Relaxed structures: Fm-3m NaCl(100) on Cmc21 SrBi2Ta2O9(100)

2 cells of NaCl(100) on 1 of SrBi2Ta2O9(100), with [010] along [001]; the film is strained by −0.3% and −0.6% in the plane and +0.4% along its normal. The learned potential PET-MAD placed the film on the substrate, for up to three pairs of terminations. DFT then relaxed up to 6 Å on each side of the interface, with the rest of the substrate held and the rest of the film rigid, and the same atoms of each slab alone.

The interface (8 Bi, 14 Cl, 14 Na, 36 O, 4 Sr and 8 Ta atoms), relaxed in r2SCAN+rVV10:
84
Lattice="5.518 0 0 0 5.5331 0 0 0 57.6" pbc="T T F"
O 1.393 0.342 6.958
O 4.155 5.213 6.958
Bi 5.297 0.95 8.068
Bi 2.537 4.596 8.056
O 2.872 0.779 9.369
O 0.115 4.758 9.369
O 4.294 2.709 11.108
O 1.533 2.82 11.114
Ta 2.834 1.353 11.17
Ta 0.074 4.178 11.169
O 1.445 0.042 11.628
O 4.205 5.49 11.629
Sr 0.034 1.392 13.246
O 2.891 1.611 13.246
O 0.132 3.922 13.246
Sr 2.792 4.141 13.246
O 1.41 0.084 14.959
O 4.169 5.449 14.959
Ta 2.833 1.373 15.348
O 4.364 2.648 15.347
O 1.605 2.885 15.347
Ta 0.073 4.16 15.348
O 2.911 1.032 17.196
O 0.152 4.501 17.196
Bi 5.305 1.216 18.19
Bi 2.546 4.317 18.19
O 4.055 2.712 19.402
O 1.296 2.821 19.402
O 1.296 0.055 19.467
O 4.055 5.478 19.467
Bi 2.546 1.55 20.679
Bi 5.305 3.983 20.679
O 0.152 1.734 21.673
O 2.911 3.799 21.673
O 1.605 0.118 23.522
Ta 0.073 1.393 23.522
Ta 2.833 4.14 23.522
O 4.364 5.415 23.522
O 4.169 2.682 23.91
O 1.41 2.851 23.91
O 0.132 1.156 25.623
Sr 2.792 1.375 25.623
Sr 0.034 4.158 25.623
O 2.891 4.378 25.623
O 4.198 2.731 27.209
O 1.438 2.802 27.209
Ta 0.094 1.425 27.699
Ta 2.853 4.107 27.7
O 1.516 0.03 27.795
O 4.274 5.503 27.796
O 0.031 2.102 29.461
O 2.79 3.429 29.462
Bi 3.375 1.761 30.828
Bi 0.616 3.766 30.833
O 1.546 2.178 31.746
O 4.305 3.345 31.748
Cl 3.8 1.17 33.868
Na 1.027 1.538 33.872
Na 3.785 3.98 33.874
Cl 1.041 4.348 33.871
Na 3.774 1.325 36.669
Cl 1.016 1.418 36.663
Cl 3.775 4.094 36.664
Na 1.015 4.186 36.67
Na 1.013 1.371 39.457
Cl 3.772 1.371 39.457
Cl 1.013 4.137 39.457
Na 3.772 4.137 39.457
Cl 1.013 1.371 42.244
Na 3.772 1.371 42.244
Na 1.013 4.137 42.244
Cl 3.772 4.137 42.244
Na 1.013 1.371 45.032
Cl 3.772 1.371 45.032
Cl 1.013 4.137 45.032
Na 3.772 4.137 45.032
Cl 1.017 1.372 47.806
Na 3.784 1.378 47.836
Na 1.025 4.144 47.836
Cl 3.776 4.138 47.806
Na 1.018 1.373 50.55
Na 3.777 4.14 50.55
Cl 3.777 1.371 50.657
Cl 1.018 4.138 50.657

The strained slab of Fm-3m NaCl(100) alone (14 Cl and 14 Na atoms), relaxed in r2SCAN+rVV10:
28
Lattice="5.518 0 0 0 5.5331 0 0 0 30.24" pbc="T T F"
Cl 3.757 1.364 6.709
Cl 1.001 4.127 6.708
Na 1.001 1.36 6.827
Na 3.758 4.128 6.817
Na 3.76 1.36 9.525
Na 1.008 4.129 9.526
Cl 0.998 1.359 9.557
Cl 3.762 4.128 9.559
Na 0.99 1.364 12.331
Cl 3.749 1.364 12.331
Cl 0.99 4.131 12.331
Na 3.749 4.131 12.331
Cl 0.99 1.364 15.119
Na 3.749 1.364 15.119
Na 0.99 4.131 15.119
Cl 3.749 4.131 15.119
Na 0.99 1.364 17.906
Cl 3.749 1.364 17.906
Cl 0.99 4.131 17.906
Na 3.749 4.131 17.906
Cl 0.995 1.365 20.68
Na 3.762 1.371 20.71
Na 1.003 4.137 20.71
Cl 3.754 4.132 20.68
Na 0.996 1.366 23.424
Na 3.755 4.133 23.424
Cl 3.754 1.365 23.532
Cl 0.995 4.131 23.532
